Relaxed surfaces of GeZrSb (P4/nmm)

Miller indices refer to the conventional cell with roughly a = 3.8 Å, c = 8.6 Å. A slab's termination, or an adsorbate's site, needn't be the most stable one. Unless it was free, the lattice is the bulk crystal's, which may come from another functional.

A (001) slab (4 Ge, 4 Sb and 4 Zr atoms), relaxed in r2SCAN+rVV10:
12
Lattice="3.8087 0 0 0 3.8087 0 0 0 30.4279" pbc="T T F"
Sb 2.856 2.856 7.604
Zr 0.952 0.952 8.673
Ge 2.856 0.952 10.884
Ge 0.952 2.856 10.884
Zr 2.856 2.856 13.028
Sb 0.952 0.952 14.251
Sb 2.856 2.856 16.177
Zr 0.952 0.952 17.4
Ge 2.856 0.952 19.544
Ge 0.952 2.856 19.544
Zr 2.856 2.856 21.755
Sb 0.952 0.952 22.824
